Relaxed structures: Sr2SnI6

Sheets with different numbers of layers were taken from layered Sr2SnI6, stacked as in the bulk. Each sheet stands free in vacuum, and its atoms and in-plane lattice relaxed.

Sr2SnI6 (C2/m), relaxed in rVV10 (our DFT code):
{"group": "C2/m", "cell": {"a": 19.331, "b": 4.692, "c": 8.796, "beta": 97.28}, "sites": [["I", "4i", 0.0051, 0.5, 0.7454], ["I", "4i", 0.1623, 0, 0.5884], ["I", "4i", 0.1684, 0, 0.0657], ["Sn", "2a", 0, 0, 0], ["Sr", "4i", 0.1663, 0.5, 0.3274]]}

A sheet of Sr2SnI6 (C2/m), 1 layer, relaxed in HSE06+D3 (VASP):
9
Lattice="4.7014 0 0 -2.3507 12.2564 0 0 0 16.7415" pbc="T T F"
I 0 2.637 6.563
I 2.351 6.804 6.556
I 0 10.971 6.59
Sn 0 0 8.371
Sr 2.351 4.045 8.37
Sr 0 8.211 8.371
I 2.351 1.285 10.152
I 0 5.452 10.185
I 2.351 9.619 10.179

A sheet of Sr2SnI6 (C2/m), 1 layer, relaxed in rVV10 (our DFT code):
9
Lattice="4.6703 0 0 -2.3351 12.1607 0 0 0 16.7415" pbc="T T F"
I 0 2.638 6.497
I 2.335 6.759 6.514
I 0 10.86 6.521
Sn 0 0 8.371
Sr 2.335 4.017 8.361
Sr 0 8.143 8.381
I 2.335 1.301 10.221
I 0 5.402 10.227
I 2.335 9.523 10.245

A sheet of Sr2SnI6 (C2/m), 1 layer, relaxed in r2SCAN+D3(BJ) (our DFT code):
9
Lattice="4.671 0 0 -2.3355 12.1775 0 0 0 16.7415" pbc="T T F"
I 0 2.62 6.54
I 2.336 6.763 6.541
I 0 10.898 6.571
Sn 0 0 8.371
Sr 2.336 4.019 8.365
Sr 0 8.159 8.376
I 2.336 1.28 10.171
I 0 5.414 10.2
I 2.336 9.558 10.201

A sheet of Sr2SnI6 (C2/m), 2 layers, relaxed in HSE06+D3 (VASP):
18
Lattice="4.7102 0 0 -2.3551 12.2799 0 0 0 23.6444" pbc="T T F"
I 0 2.63 6.438
I 2.355 6.821 6.43
I 0 10.997 6.48
Sr 2.355 4.051 8.23
Sr 0 8.225 8.243
Sn 0 0.002 8.254
I 2.355 1.298 10.016
I 0 5.455 10.029
I 2.355 9.632 10.039
I 0 0.024 13.615
I 2.355 4.182 13.628
I 0 8.127 13.605
Sr 2.355 1.428 15.415
Sn 0 5.477 15.391
Sr 2.355 9.535 15.402
I 0 2.849 17.207
I 2.355 6.762 17.164
I 0 10.939 17.214

A sheet of Sr2SnI6 (C2/m), 2 layers, relaxed in rVV10 (our DFT code):
18
Lattice="4.6777 0 0 -2.3388 12.1794 0 0 0 23.6444" pbc="T T F"
I 0 2.628 6.47
I 2.339 6.773 6.49
I 0 10.884 6.518
Sr 2.339 4.02 8.32
Sn 0 0.004 8.365
Sr 0 8.153 8.357
I 2.339 1.318 10.203
I 0 5.4 10.178
I 2.339 9.532 10.218
I 2.339 4.116 13.441
I 0 8.082 13.427
I 0 0.035 13.466
Sr 2.339 1.415 15.325
Sn 0 5.43 15.28
Sr 2.339 9.461 15.288
I 2.339 6.73 17.127
I 0 2.807 17.175
I 0 10.841 17.155

A sheet of Sr2SnI6 (C2/m), 2 layers, relaxed in r2SCAN+D3(BJ) (our DFT code):
18
Lattice="4.6757 0 0 -2.3379 12.1899 0 0 0 23.6444" pbc="T T F"
I 0 2.607 6.48
I 2.338 6.775 6.482
I 0 10.916 6.534
Sn 0 0.004 8.33
Sr 2.338 4.02 8.29
Sr 0 8.164 8.319
I 2.338 1.296 10.114
I 0 5.409 10.113
I 2.338 9.56 10.138
I 0 0.03 13.531
I 2.338 4.143 13.53
I 0 8.069 13.507
Sn 0 5.435 15.314
Sr 2.338 9.465 15.325
Sr 2.338 1.42 15.354
I 2.338 6.713 17.11
I 0 2.833 17.164
I 0 10.854 17.162
